Relaxed structures from a DFT study of vanadium on Mo's site beside O on S's site in free-standing monolayer 2H-MoS2

They can include metastable forms and reference structures, such as a clean host or a free molecule. Learned potentials proposed many of the starting structures, and made any amorphous part.

A slab (Mo35OS71V, charge +2, net moment 1 μB), relaxed in HSE06:
108
Lattice="18.902 0 0 -9.451 16.3696 0 0 0 19" pbc="T T F"
S 0.004 1.803 7.853
S 3.145 1.819 8.007
S 6.299 1.825 8.042
S 9.451 1.824 8.048
S 12.599 1.822 8.042
S 15.751 1.83 7.999
S -1.588 4.534 8.001
S 4.735 4.549 8.03
S 1.585 4.553 7.99
S 14.168 4.551 8.037
S -3.156 7.276 8.036
S 0 7.284 8.017
S 3.155 7.273 8.035
S 6.304 7.277 8.047
S -4.729 10.003 8.047
S -1.578 10.005 8.038
S 1.576 10.007 8.036
S 4.73 10.002 8.045
S 7.878 10.003 8.047
S -6.294 12.726 8.035
S -3.149 12.731 8.042
S 0 12.734 8.039
S 3.147 12.73 8.038
S 6.293 12.729 8.034
S 9.457 12.74 8.044
S -4.706 15.452 8.021
S -1.572 15.462 8.041
S 1.571 15.463 8.04
S 4.72 15.461 8.026
S 7.902 15.471 8.04
S 7.876 4.549 8.05
S 11.021 4.552 8.051
S 9.451 7.278 8.055
S 12.595 7.277 8.05
S 11.022 10.006 8.051
S -7.905 15.48 8.062
V -0.027 0.11 9.518
Mo -1.507 2.676 9.494
Mo 1.5 2.718 9.487
Mo -0.004 5.441 9.541
Mo 6.298 0.004 9.584
Mo 9.449 0.003 9.591
Mo 12.605 -0.001 9.582
Mo 15.763 0.02 9.552
Mo 4.699 2.729 9.574
Mo 7.873 2.727 9.594
Mo 11.03 2.734 9.594
Mo 14.191 2.727 9.575
Mo -3.143 5.449 9.57
Mo 3.149 5.436 9.568
Mo 6.296 5.458 9.592
Mo 9.446 5.457 9.601
Mo 12.604 5.453 9.594
Mo -1.572 8.176 9.577
Mo 1.573 8.182 9.576
Mo 4.723 8.18 9.59
Mo 7.875 8.186 9.599
Mo 11.027 8.19 9.601
Mo 14.174 8.181 9.592
Mo -6.303 10.917 9.595
Mo -3.15 10.914 9.589
Mo -0.002 10.912 9.585
Mo 3.151 10.911 9.587
Mo 6.307 10.917 9.592
Mo 9.446 10.924 9.596
Mo -7.853 13.642 9.583
Mo -4.731 13.647 9.585
Mo -1.573 13.642 9.588
Mo 1.576 13.645 9.586
Mo 4.725 13.646 9.58
Mo 7.855 13.65 9.578
Mo -6.276 16.361 9.562
O 0.016 1.79 10.505
S 3.074 1.817 11.084
S 6.278 1.823 11.13
S 9.451 1.819 11.14
S 12.619 1.818 11.128
S 15.823 1.826 11.092
S -1.543 4.48 11.077
S 1.54 4.493 11.081
S 4.709 4.54 11.129
S 7.868 4.545 11.143
S 11.028 4.547 11.143
S 14.193 4.541 11.125
S -3.139 7.261 11.125
S 0.001 7.251 11.111
S 3.139 7.256 11.123
S 6.294 7.274 11.143
S 9.45 7.278 11.147
S 12.604 7.274 11.143
S -4.722 10.003 11.139
S -1.573 9.995 11.13
S 1.573 9.997 11.129
S 4.724 10.003 11.136
S 7.874 10.009 11.146
S 11.023 10.012 11.146
S -6.295 12.741 11.142
S -3.151 12.735 11.134
S 0.002 12.731 11.134
S 3.151 12.734 11.132
S 6.295 12.745 11.134
S 9.453 12.76 11.129
S -7.93 15.537 11.055
S -4.726 15.465 11.132
S -1.578 15.462 11.135
S 1.579 15.463 11.134
S 4.744 15.474 11.116
S 7.927 15.523 11.06

A slab (Mo35OS71V, charge -1), relaxed in r2SCAN+rVV10:
108
Lattice="19.0338 0 0 -9.5169 16.4837 0 0 0 19" pbc="T T F"
S 0 1.791 7.842
S 3.166 1.842 7.986
S 6.339 1.834 8.031
S 9.517 1.834 8.041
S 12.694 1.834 8.029
S 15.868 1.843 7.984
S -1.591 4.561 7.987
S 1.591 4.561 7.988
S 4.761 4.581 8.026
S 7.931 4.58 8.046
S 11.103 4.58 8.045
S 14.273 4.581 8.025
S -3.173 7.32 8.03
S 0 7.327 8.014
S 3.173 7.32 8.031
S 6.345 7.327 8.045
S 12.688 7.328 8.044
S -4.761 10.074 8.041
S -1.588 10.072 8.034
S 1.588 10.072 8.034
S 4.761 10.073 8.041
S 7.931 10.075 8.045
S 11.103 10.076 8.045
S -6.353 12.828 8.028
S -3.174 12.819 8.034
S 0 12.819 8.035
S 3.174 12.819 8.033
S 6.353 12.827 8.027
S 9.517 12.821 8.024
S -7.98 15.59 8.014
S -4.762 15.565 8.011
S -1.587 15.568 8.034
S 1.587 15.568 8.033
S 4.762 15.565 8.009
S 7.981 15.591 8.013
S 9.517 7.328 8.05
Mo 3.154 0.013 9.542
Mo 15.88 0.014 9.541
V 0 0.097 9.489
Mo -1.512 2.695 9.488
Mo 1.512 2.695 9.489
Mo 0 5.472 9.544
Mo 6.332 -0.001 9.581
Mo 9.517 -0.001 9.591
Mo 12.702 -0.001 9.579
Mo 4.735 2.749 9.572
Mo 7.924 2.745 9.595
Mo 11.11 2.745 9.594
Mo 14.299 2.749 9.57
Mo -3.16 5.474 9.571
Mo 3.16 5.474 9.573
Mo 6.338 5.492 9.596
Mo 9.517 5.494 9.603
Mo 12.696 5.492 9.595
Mo -4.753 8.238 9.594
Mo -1.583 8.231 9.581
Mo 1.583 8.231 9.581
Mo 4.753 8.238 9.595
Mo 7.929 8.245 9.603
Mo 11.105 8.245 9.603
Mo -6.346 11 9.594
Mo -3.173 10.988 9.591
Mo 0 10.986 9.589
Mo 3.173 10.988 9.591
Mo 6.346 11 9.594
Mo 9.517 10.998 9.595
Mo -4.767 13.744 9.581
Mo -1.588 13.736 9.589
Mo 1.588 13.736 9.588
Mo 4.767 13.744 9.579
Mo 7.946 13.755 9.57
Mo 11.088 13.755 9.572
O 0 1.783 10.528
S 3.09 1.832 11.094
S 6.316 1.829 11.137
S 9.517 1.829 11.148
S 12.719 1.829 11.135
S 15.943 1.832 11.093
S -1.548 4.501 11.093
S 1.547 4.501 11.094
S 4.735 4.567 11.138
S 14.298 4.566 11.136
S -3.158 7.302 11.137
S 0 7.291 11.123
S 3.158 7.302 11.138
S -4.758 10.076 11.148
S -1.585 10.063 11.141
S 1.585 10.063 11.141
S 4.757 10.076 11.148
S -6.361 12.85 11.139
S -3.181 12.826 11.141
S 0 12.82 11.143
S 3.181 12.827 11.139
S 9.516 12.849 11.138
S 6.361 12.85 11.138
S -4.794 15.583 11.124
S -1.596 15.57 11.141
S 1.597 15.57 11.14
S 4.794 15.584 11.122
S -8.015 15.661 11.061
S 8.015 15.661 11.06
S 7.923 4.574 11.154
S 11.111 4.574 11.153
S 6.336 7.324 11.154
S 9.517 7.328 11.158
S 12.697 7.324 11.153
S 7.929 10.086 11.152
S 11.104 10.086 11.153

A slab (Mo35OS71V, charge -1), relaxed in HSE06:
108
Lattice="18.902 0 0 -9.451 16.3696 0 0 0 19" pbc="T T F"
S 0 1.775 7.857
S 3.143 1.83 7.992
S 6.295 1.821 8.034
S 9.451 1.821 8.044
S 12.607 1.821 8.034
S 15.759 1.83 7.992
S -1.579 4.528 7.994
S 1.579 4.528 7.994
S 4.728 4.549 8.029
S 7.876 4.548 8.047
S 11.026 4.548 8.047
S 14.174 4.55 8.029
S -3.151 7.269 8.033
S 0 7.275 8.018
S 3.151 7.269 8.033
S 6.301 7.277 8.047
S 12.601 7.277 8.047
S -4.729 10.004 8.043
S -1.577 10.003 8.037
S 1.577 10.002 8.037
S 4.729 10.004 8.043
S 7.876 10.005 8.047
S 11.026 10.005 8.047
S -6.31 12.74 8.032
S -3.153 12.731 8.037
S 0 12.731 8.038
S 3.153 12.731 8.037
S 6.311 12.74 8.031
S 9.451 12.73 8.027
S -7.929 15.486 8.022
S -4.73 15.458 8.015
S -1.577 15.461 8.037
S 1.577 15.461 8.037
S 4.73 15.458 8.015
S 7.93 15.486 8.022
S 9.451 7.277 8.052
Mo 3.132 0.015 9.54
Mo 15.77 0.015 9.54
V 0 0.096 9.489
Mo -1.503 2.676 9.49
Mo 1.504 2.677 9.49
Mo 0 5.434 9.542
Mo 6.288 0 9.576
Mo 9.451 0 9.586
Mo 12.614 0 9.576
Mo 4.704 2.731 9.568
Mo 7.869 2.726 9.589
Mo 11.033 2.726 9.589
Mo 14.198 2.731 9.567
Mo -3.139 5.436 9.568
Mo 3.139 5.436 9.568
Mo 6.295 5.455 9.589
Mo 9.451 5.456 9.597
Mo 12.607 5.454 9.589
Mo -4.721 8.181 9.589
Mo -1.572 8.175 9.576
Mo 1.572 8.175 9.576
Mo 4.721 8.181 9.589
Mo 7.874 8.187 9.597
Mo 11.028 8.187 9.597
Mo -6.302 10.923 9.589
Mo -3.151 10.912 9.586
Mo 0 10.91 9.584
Mo 3.151 10.912 9.586
Mo 6.302 10.923 9.589
Mo 9.451 10.92 9.589
Mo -4.735 13.649 9.576
Mo -1.577 13.642 9.584
Mo 1.577 13.642 9.584
Mo 4.735 13.649 9.576
Mo 7.894 13.658 9.567
Mo 11.008 13.658 9.567
O 0 1.771 10.522
S -7.961 15.552 11.05
S 7.962 15.552 11.049
S 3.073 1.82 11.084
S 6.273 1.817 11.123
S 9.451 1.816 11.134
S 12.629 1.817 11.123
S 15.829 1.819 11.084
S -1.539 4.472 11.083
S 1.539 4.473 11.083
S 4.705 4.536 11.124
S 7.869 4.543 11.139
S 11.033 4.543 11.139
S 14.198 4.536 11.124
S 0 7.242 11.11
S -3.137 7.252 11.124
S 3.137 7.252 11.124
S 6.293 7.273 11.139
S 9.451 7.277 11.143
S 12.609 7.273 11.139
S -4.725 10.006 11.134
S -1.574 9.994 11.128
S 1.574 9.994 11.128
S 4.725 10.006 11.134
S 7.875 10.015 11.139
S 11.027 10.015 11.139
S -3.159 12.738 11.127
S 0 12.731 11.13
S 3.16 12.738 11.127
S -6.318 12.761 11.125
S 6.318 12.761 11.125
S 9.451 12.757 11.126
S -4.761 15.476 11.111
S -1.586 15.463 11.127
S 1.586 15.463 11.127
S 4.761 15.476 11.111

A slab (Mo35OS71V, charge -2, net moment 1 μB), relaxed in r2SCAN+rVV10:
108
Lattice="19.0338 0 0 -9.5169 16.4837 0 0 0 19" pbc="T T F"
S 0 1.793 7.841
S 3.165 1.841 7.99
S 6.34 1.834 8.037
S 9.517 1.834 8.047
S 12.694 1.834 8.036
S 15.868 1.841 7.989
S -1.592 4.562 7.989
S 1.592 4.562 7.99
S 4.761 4.582 8.031
S 14.273 4.582 8.031
S -3.173 7.32 8.035
S 0 7.329 8.017
S 3.173 7.32 8.035
S -4.762 10.075 8.047
S -1.589 10.073 8.039
S 1.589 10.073 8.039
S 4.762 10.075 8.047
S -6.353 12.827 8.033
S -3.173 12.82 8.039
S 0 12.822 8.041
S 3.173 12.819 8.039
S 6.353 12.827 8.032
S 9.517 12.821 8.03
S -7.978 15.589 8.018
S -4.762 15.566 8.016
S -1.588 15.568 8.04
S 1.588 15.568 8.04
S 4.762 15.566 8.015
S 7.978 15.589 8.018
S 7.93 4.579 8.052
S 11.104 4.579 8.052
S 6.346 7.327 8.051
S 9.517 7.329 8.057
S 12.688 7.328 8.051
S 7.93 10.076 8.051
S 11.104 10.076 8.051
Mo 3.154 0.014 9.545
Mo 15.88 0.014 9.544
V 0 0.099 9.49
Mo -1.511 2.696 9.487
Mo 1.511 2.696 9.488
Mo 0 5.472 9.545
Mo 6.331 0 9.584
Mo 9.517 0 9.595
Mo 12.703 0 9.584
Mo 4.734 2.747 9.575
Mo 7.923 2.744 9.599
Mo 11.111 2.744 9.598
Mo 14.3 2.747 9.574
Mo -3.159 5.474 9.573
Mo 3.159 5.474 9.574
Mo 6.337 5.492 9.599
Mo 9.517 5.494 9.607
Mo 12.697 5.492 9.598
Mo -4.752 8.238 9.598
Mo -1.583 8.231 9.583
Mo 1.583 8.231 9.583
Mo 4.752 8.238 9.598
Mo 7.928 8.246 9.607
Mo 11.105 8.246 9.607
Mo -6.346 11.001 9.598
Mo -3.173 10.99 9.595
Mo 0 10.987 9.592
Mo 3.173 10.99 9.594
Mo 6.346 11.001 9.598
Mo 9.517 10.999 9.599
Mo -4.768 13.744 9.584
Mo -1.589 13.737 9.593
Mo 1.589 13.737 9.592
Mo 4.768 13.744 9.583
Mo 7.945 13.754 9.574
Mo 11.089 13.754 9.574
O 0 1.786 10.526
S 3.087 1.832 11.094
S 6.316 1.829 11.138
S 9.517 1.83 11.15
S 12.718 1.829 11.137
S 15.946 1.832 11.093
S -1.548 4.5 11.092
S 1.547 4.5 11.092
S 4.734 4.567 11.137
S 14.3 4.567 11.137
S -3.156 7.301 11.138
S 0 7.292 11.122
S 3.156 7.301 11.138
S -4.758 10.077 11.149
S -1.585 10.063 11.142
S 1.585 10.063 11.142
S 4.758 10.077 11.149
S -6.361 12.85 11.141
S -3.181 12.827 11.142
S 0 12.821 11.145
S 3.181 12.827 11.142
S 6.361 12.85 11.14
S 9.517 12.851 11.139
S -4.795 15.585 11.125
S -1.598 15.57 11.142
S 1.599 15.57 11.142
S 4.795 15.585 11.124
S -8.014 15.66 11.061
S 8.015 15.66 11.061
S 7.922 4.573 11.154
S 11.112 4.573 11.154
S 6.337 7.323 11.154
S 9.517 7.33 11.159
S 12.697 7.323 11.154
S 7.929 10.086 11.154
S 11.105 10.086 11.154

A slab (Mo35OS71V, charge +1), relaxed in rev-vdW-DF2:
108
Lattice="19.0201 0 0 -9.5101 16.4719 0 0 0 19" pbc="T T F"
S 0 1.8 7.832
S 3.174 1.84 7.982
S 6.342 1.835 8.024
S 9.51 1.836 8.028
S 12.678 1.835 8.022
S 15.847 1.84 7.981
S -1.593 4.569 7.981
S 1.594 4.568 7.982
S 4.764 4.581 8.016
S 7.928 4.579 8.03
S 11.091 4.579 8.029
S 14.256 4.581 8.014
S -3.174 7.321 8.014
S 0 7.332 7.997
S 3.174 7.321 8.016
S 6.343 7.322 8.029
S 9.51 7.323 8.035
S 12.676 7.323 8.028
S -4.756 10.065 8.026
S -1.586 10.068 8.016
S 1.586 10.068 8.016
S 4.756 10.064 8.026
S 7.927 10.066 8.032
S 11.093 10.066 8.032
S -6.333 12.81 8.024
S -3.164 12.808 8.019
S 0 12.812 8.019
S 3.164 12.808 8.018
S 6.333 12.81 8.023
S 9.51 12.82 8.024
S -7.961 15.579 8.038
S -4.742 15.554 8.008
S -1.579 15.558 8.02
S 1.579 15.558 8.019
S 4.743 15.554 8.006
S 7.961 15.58 8.038
V 0 0.122 9.526
Mo -1.524 2.703 9.49
Mo 1.524 2.703 9.491
Mo 0 5.481 9.542
Mo 3.168 0.008 9.554
Mo 6.343 0 9.584
Mo 9.51 0.003 9.591
Mo 12.678 0.001 9.582
Mo 15.852 0.008 9.553
Mo 4.735 2.749 9.575
Mo 7.921 2.748 9.595
Mo 11.099 2.747 9.594
Mo 14.286 2.748 9.573
Mo -3.161 5.478 9.568
Mo 3.161 5.478 9.57
Mo 6.339 5.49 9.595
Mo 9.51 5.493 9.601
Mo 12.681 5.49 9.593
Mo -4.752 8.233 9.591
Mo -1.583 8.231 9.576
Mo 1.583 8.231 9.577
Mo 4.752 8.233 9.592
Mo 7.923 8.238 9.601
Mo 11.097 8.238 9.6
Mo -6.342 10.981 9.593
Mo -3.167 10.98 9.588
Mo 0 10.98 9.585
Mo 3.167 10.98 9.588
Mo 6.342 10.981 9.593
Mo 9.51 10.997 9.596
Mo -7.915 13.737 9.581
Mo -4.75 13.733 9.583
Mo -1.584 13.727 9.588
Mo 1.584 13.727 9.587
Mo 4.75 13.733 9.581
Mo 7.914 13.738 9.58
O 0 1.778 10.503
S 3.101 1.836 11.109
S 6.321 1.831 11.149
S 12.7 1.831 11.147
S 15.919 1.836 11.107
S -1.552 4.515 11.093
S 1.551 4.515 11.094
S 4.738 4.571 11.147
S 14.282 4.571 11.145
S -3.158 7.305 11.145
S 0 7.299 11.133
S 3.158 7.305 11.147
S -6.335 12.824 11.149
S 6.334 12.824 11.148
S 9.51 12.838 11.15
S -7.979 15.629 11.065
S -4.764 15.568 11.14
S 4.764 15.568 11.137
S 7.978 15.629 11.064
S 9.511 1.831 11.161
S 7.921 4.575 11.166
S 11.1 4.575 11.165
S 6.334 7.32 11.165
S 9.51 7.323 11.168
S 12.687 7.319 11.164
S -4.75 10.064 11.158
S -1.582 10.058 11.151
S 1.582 10.058 11.151
S 4.75 10.065 11.158
S 7.924 10.073 11.164
S 11.096 10.073 11.164
S -3.167 12.812 11.155
S 0 12.81 11.154
S 3.168 12.813 11.154
S -1.586 15.558 11.156
S 1.587 15.558 11.155

A slab (Mo80OS161V, charge +1), relaxed in r2SCAN+rVV10:
243
Lattice="28.5506 0 0 -14.2753 24.7256 0 0 0 19" pbc="T T F"
S 0 1.804 7.829
S 3.175 1.841 7.987
S 6.349 1.834 8.034
S 9.521 1.835 8.048
S 19.03 1.835 8.048
S 22.202 1.835 8.034
S 25.375 1.841 7.987
S -1.596 4.574 7.984
S 1.596 4.574 7.984
S 4.768 4.584 8.023
S 7.937 4.582 8.044
S 20.614 4.582 8.044
S 23.783 4.584 8.023
S -3.177 7.33 8.024
S 0 7.341 8.005
S 3.177 7.33 8.024
S 6.35 7.329 8.042
S 22.201 7.329 8.042
S -4.762 10.074 8.043
S -1.589 10.08 8.032
S 1.589 10.08 8.032
S 4.762 10.074 8.043
S -3.174 12.822 8.046
S 0 12.824 8.042
S 3.174 12.822 8.045
S -1.586 15.568 8.049
S 1.586 15.568 8.049
S -9.514 18.311 8.048
S -6.34 18.311 8.049
S 6.34 18.311 8.049
S 9.514 18.311 8.048
S 12.689 18.313 8.048
S 15.861 18.313 8.048
S -11.094 21.06 8.038
S -7.919 21.056 8.04
S -4.751 21.061 8.047
S 4.751 21.061 8.047
S 7.919 21.056 8.039
S 11.094 21.06 8.038
S 14.275 21.068 8.036
S -12.725 23.831 8.042
S -9.501 23.804 8.019
S -6.333 23.809 8.039
S -3.167 23.812 8.05
S 3.167 23.812 8.05
S 6.333 23.809 8.039
S 9.501 23.804 8.019
S 12.725 23.832 8.042
S 12.691 1.835 8.054
S 15.86 1.835 8.054
S 11.106 4.582 8.054
S 14.275 4.582 8.057
S 17.445 4.582 8.054
S 9.52 7.328 8.053
S 12.69 7.328 8.058
S 15.86 7.328 8.058
S 19.03 7.328 8.053
S 7.934 10.074 8.052
S 11.105 10.074 8.057
S 14.275 10.074 8.059
S 17.446 10.074 8.057
S 20.616 10.074 8.052
S -6.347 12.82 8.051
S 6.347 12.82 8.051
S 9.519 12.82 8.055
S 12.69 12.82 8.057
S 15.861 12.82 8.057
S 19.032 12.82 8.055
S -7.931 15.565 8.053
S -4.759 15.567 8.051
S 4.759 15.567 8.05
S 7.931 15.565 8.052
S 11.104 15.566 8.054
S 14.275 15.566 8.055
S 17.447 15.566 8.054
S -3.17 18.314 8.05
S 0 18.315 8.051
S 3.17 18.314 8.05
S -1.584 21.063 8.051
S 1.584 21.063 8.051
S 0 23.813 8.053
Mo 3.17 0.009 9.547
Mo 25.381 0.009 9.547
V 0 0.121 9.511
Mo -1.519 2.706 9.478
Mo 1.52 2.706 9.478
Mo 0 5.483 9.533
Mo 6.346 0.001 9.584
Mo 9.518 0.002 9.602
Mo 12.69 0.003 9.609
Mo 15.861 0.003 9.609
Mo 19.033 0.002 9.601
Mo 22.205 0.001 9.584
Mo 4.736 2.749 9.569
Mo 7.925 2.749 9.597
Mo 11.102 2.75 9.608
Mo 17.449 2.75 9.608
Mo 20.625 2.749 9.597
Mo 23.815 2.749 9.569
Mo 14.275 2.75 9.612
Mo -3.164 5.483 9.563
Mo 3.164 5.483 9.563
Mo 6.342 5.493 9.592
Mo 9.515 5.496 9.607
Mo 12.689 5.496 9.613
Mo 15.862 5.496 9.613
Mo 19.035 5.496 9.607
Mo 22.209 5.493 9.592
Mo -4.755 8.237 9.592
Mo -1.584 8.237 9.575
Mo 1.584 8.237 9.575
Mo 4.755 8.237 9.592
Mo 7.93 8.241 9.605
Mo 11.103 8.242 9.612
Mo 14.275 8.243 9.615
Mo 17.448 8.242 9.613
Mo 20.621 8.241 9.606
Mo -6.344 10.986 9.605
Mo -3.172 10.986 9.596
Mo 0 10.987 9.591
Mo 3.172 10.986 9.596
Mo 6.344 10.986 9.604
Mo 9.517 10.989 9.611
Mo 12.689 10.989 9.614
Mo 15.861 10.989 9.614
Mo 19.033 10.989 9.611
Mo -7.931 13.735 9.609
Mo -4.759 13.734 9.605
Mo -1.586 13.734 9.602
Mo 1.586 13.734 9.601
Mo 4.759 13.734 9.605
Mo 7.931 13.735 9.609
Mo 11.104 13.737 9.612
Mo 14.275 13.737 9.613
Mo 17.447 13.737 9.612
Mo -9.517 16.484 9.607
Mo -6.344 16.482 9.607
Mo -3.172 16.482 9.606
Mo 0 16.483 9.605
Mo 3.172 16.482 9.606
Mo 6.344 16.482 9.606
Mo 9.517 16.484 9.607
Mo 12.689 16.486 9.607
Mo 15.862 16.486 9.608
Mo -11.103 19.233 9.598
Mo -7.927 19.231 9.601
Mo -4.757 19.231 9.605
Mo -1.586 19.231 9.607
Mo 1.586 19.231 9.607
Mo 4.757 19.231 9.604
Mo 7.927 19.231 9.601
Mo 11.103 19.233 9.598
Mo 14.275 19.247 9.597
Mo -12.68 21.992 9.576
Mo -9.511 21.984 9.584
Mo -6.341 21.979 9.597
Mo -3.17 21.98 9.605
Mo 0 21.98 9.608
Mo 3.17 21.98 9.605
Mo 6.341 21.979 9.597
Mo 9.511 21.984 9.584
Mo 12.68 21.992 9.576
O 0 1.779 10.483
S -12.747 23.889 11.045
S 12.747 23.889 11.045
S 3.096 1.838 11.087
S 6.32 1.833 11.134
S 22.23 1.833 11.134
S 25.455 1.838 11.087
S -1.55 4.515 11.072
S 1.55 4.515 11.072
S 4.738 4.572 11.128
S 23.813 4.572 11.128
S -3.158 7.307 11.131
S 0 7.301 11.115
S 3.158 7.307 11.131
S -1.583 10.061 11.142
S 1.583 10.061 11.142
S -11.101 21.08 11.136
S -7.93 21.068 11.149
S 7.93 21.068 11.149
S 11.1 21.08 11.136
S 14.275 21.093 11.134
S -9.53 23.823 11.124
S -6.349 23.813 11.149
S 6.349 23.813 11.149
S 9.53 23.823 11.124
S 9.509 1.834 11.158
S 12.687 1.833 11.166
S 15.863 1.833 11.166
S 19.042 1.833 11.158
S 7.921 4.578 11.155
S 11.099 4.58 11.165
S 14.275 4.58 11.169
S 17.451 4.58 11.166
S 20.629 4.577 11.155
S 6.336 7.321 11.152
S 9.513 7.325 11.164
S 12.688 7.327 11.17
S 15.862 7.327 11.17
S 19.038 7.325 11.165
S 22.215 7.321 11.153
S -4.753 10.065 11.153
S 4.753 10.065 11.153
S 7.928 10.071 11.163
S 11.102 10.073 11.169
S 14.275 10.074 11.171
S 17.449 10.073 11.169
S 20.623 10.071 11.163
S -6.343 12.817 11.162
S -3.17 12.814 11.157
S 0 12.813 11.154
S 3.171 12.814 11.156
S 6.343 12.817 11.162
S 9.516 12.82 11.166
S 12.689 12.822 11.169
S 15.862 12.822 11.169
S 19.035 12.82 11.167
S -7.93 15.568 11.164
S -4.758 15.566 11.162
S -1.586 15.564 11.16
S 1.586 15.564 11.16
S 4.758 15.566 11.162
S 7.93 15.568 11.163
S 11.103 15.571 11.164
S 14.275 15.573 11.164
S 17.448 15.571 11.165
S -9.516 18.32 11.157
S -6.344 18.316 11.16
S -3.172 18.314 11.162
S 0 18.314 11.162
S 3.172 18.314 11.162
S 6.344 18.316 11.16
S 9.516 18.32 11.157
S 12.69 18.326 11.154
S 15.861 18.326 11.155
S -4.758 21.064 11.158
S -1.586 21.063 11.163
S 1.586 21.063 11.163
S 4.758 21.064 11.158
S -3.174 23.812 11.161
S 0 23.811 11.164
S 3.174 23.812 11.161

A slab (Mo35OS71V, net moment 1 μB), relaxed in rev-vdW-DF2:
108
Lattice="19.0201 0 0 -9.5101 16.4719 0 0 0 19" pbc="T T F"
S 0 1.8 7.834
S 3.169 1.84 7.978
S 6.338 1.834 8.019
S 9.51 1.834 8.027
S 12.682 1.834 8.019
S 15.851 1.84 7.977
S -1.593 4.566 7.976
S 1.593 4.566 7.976
S 4.76 4.579 8.011
S 7.927 4.578 8.028
S 11.093 4.578 8.028
S 14.259 4.579 8.011
S -3.173 7.318 8.013
S 0 7.327 7.996
S 3.173 7.318 8.013
S 6.342 7.322 8.027
S 9.51 7.323 8.032
S 12.678 7.322 8.027
S -4.757 10.065 8.025
S -1.586 10.067 8.017
S 1.586 10.067 8.017
S 4.757 10.065 8.024
S 7.926 10.069 8.029
S 11.094 10.069 8.029
S -6.338 12.813 8.019
S -3.167 12.81 8.019
S 0 12.812 8.019
S 3.167 12.81 8.019
S 6.338 12.813 8.019
S 9.51 12.819 8.019
S -7.963 15.579 8.027
S -4.747 15.554 8.003
S -1.582 15.558 8.02
S 1.582 15.558 8.019
S 4.748 15.554 8.003
S 7.963 15.579 8.027
Mo 3.164 0.011 9.55
Mo 15.856 0.011 9.55
V 0 0.112 9.514
Mo -1.519 2.703 9.49
Mo 1.519 2.703 9.49
Mo 0 5.476 9.54
Mo 6.336 0.001 9.581
Mo 9.51 0.002 9.59
Mo 12.684 0.001 9.581
Mo 4.734 2.747 9.573
Mo 7.92 2.746 9.593
Mo 11.1 2.746 9.592
Mo 14.286 2.747 9.572
Mo -3.161 5.475 9.568
Mo 3.161 5.476 9.568
Mo 6.336 5.49 9.591
Mo 9.51 5.492 9.598
Mo 12.684 5.49 9.591
Mo -4.751 8.232 9.59
Mo -1.583 8.228 9.576
Mo 1.583 8.228 9.576
Mo 4.751 8.232 9.59
Mo 7.924 8.239 9.598
Mo 11.096 8.239 9.598
Mo -6.341 10.986 9.592
Mo -3.169 10.98 9.588
Mo 0 10.979 9.585
Mo 3.169 10.98 9.588
Mo 6.341 10.986 9.592
Mo 9.51 10.994 9.594
Mo -7.923 13.74 9.577
Mo -4.755 13.732 9.581
Mo -1.585 13.727 9.587
Mo 1.585 13.727 9.587
Mo 4.755 13.732 9.581
Mo 7.922 13.741 9.577
O 0 1.783 10.52
S 3.096 1.835 11.109
S 6.317 1.831 11.148
S 12.703 1.831 11.148
S 15.924 1.836 11.109
S -1.551 4.511 11.098
S 1.55 4.511 11.099
S 4.736 4.569 11.146
S 14.284 4.568 11.146
S -3.157 7.302 11.146
S 0 7.293 11.131
S 3.157 7.302 11.146
S 1.583 10.056 11.15
S -6.342 12.829 11.15
S 6.341 12.829 11.15
S 9.51 12.839 11.15
S -7.985 15.634 11.069
S -4.773 15.569 11.138
S 4.773 15.57 11.138
S 7.985 15.634 11.069
S 9.51 1.831 11.159
S 7.919 4.574 11.163
S 11.101 4.574 11.162
S 6.334 7.319 11.161
S 9.51 7.323 11.166
S 12.686 7.319 11.161
S -4.752 10.065 11.157
S -1.583 10.056 11.15
S 4.752 10.065 11.157
S 7.924 10.075 11.162
S 11.096 10.075 11.162
S -3.171 12.814 11.153
S 0 12.81 11.154
S 3.171 12.814 11.153
S -1.59 15.559 11.154
S 1.59 15.559 11.153
